Relaxed crystal structures

Ta2Al (I4/mcm), relaxed in r2SCAN:
{"group": "I4/mcm", "cell": {"a": 6.334, "c": 5.109}, "sites": [["Al", "4a", 0, 0, 0.25], ["Ta", "8h", 0.1566, 0.6566, 0]]}

Ta11Rh4 (P42/mnm), relaxed in r2SCAN:
{"group": "P4_2/mnm", "cell": {"a": 9.898, "c": 5.167}, "sites": [["Ta", "2a", 0, 0, 0], ["Ta", "4f", 0.3982, 0.3982, 0], ["Ta", "8i", 0.1287, 0.4643, 0], ["Ta", "8j", 0.1848, 0.1848, 0.2535], ["Rh", "8i", 0.0655, 0.7395, 0]]}

Ta7V6 (R-3m), relaxed in PBEsol:
{"group": "R-3m", "cell": {"a": 5.014, "c": 28.08}, "sites": [["Ta", "3a", 0, 0, 0], ["Ta", "6c", 0, 0, 0.1673], ["Ta", "6c", 0, 0, 0.3518], ["Ta", "6c", 0, 0, 0.4546], ["V", "18h", 0.1636, 0.8364, 0.743]]}
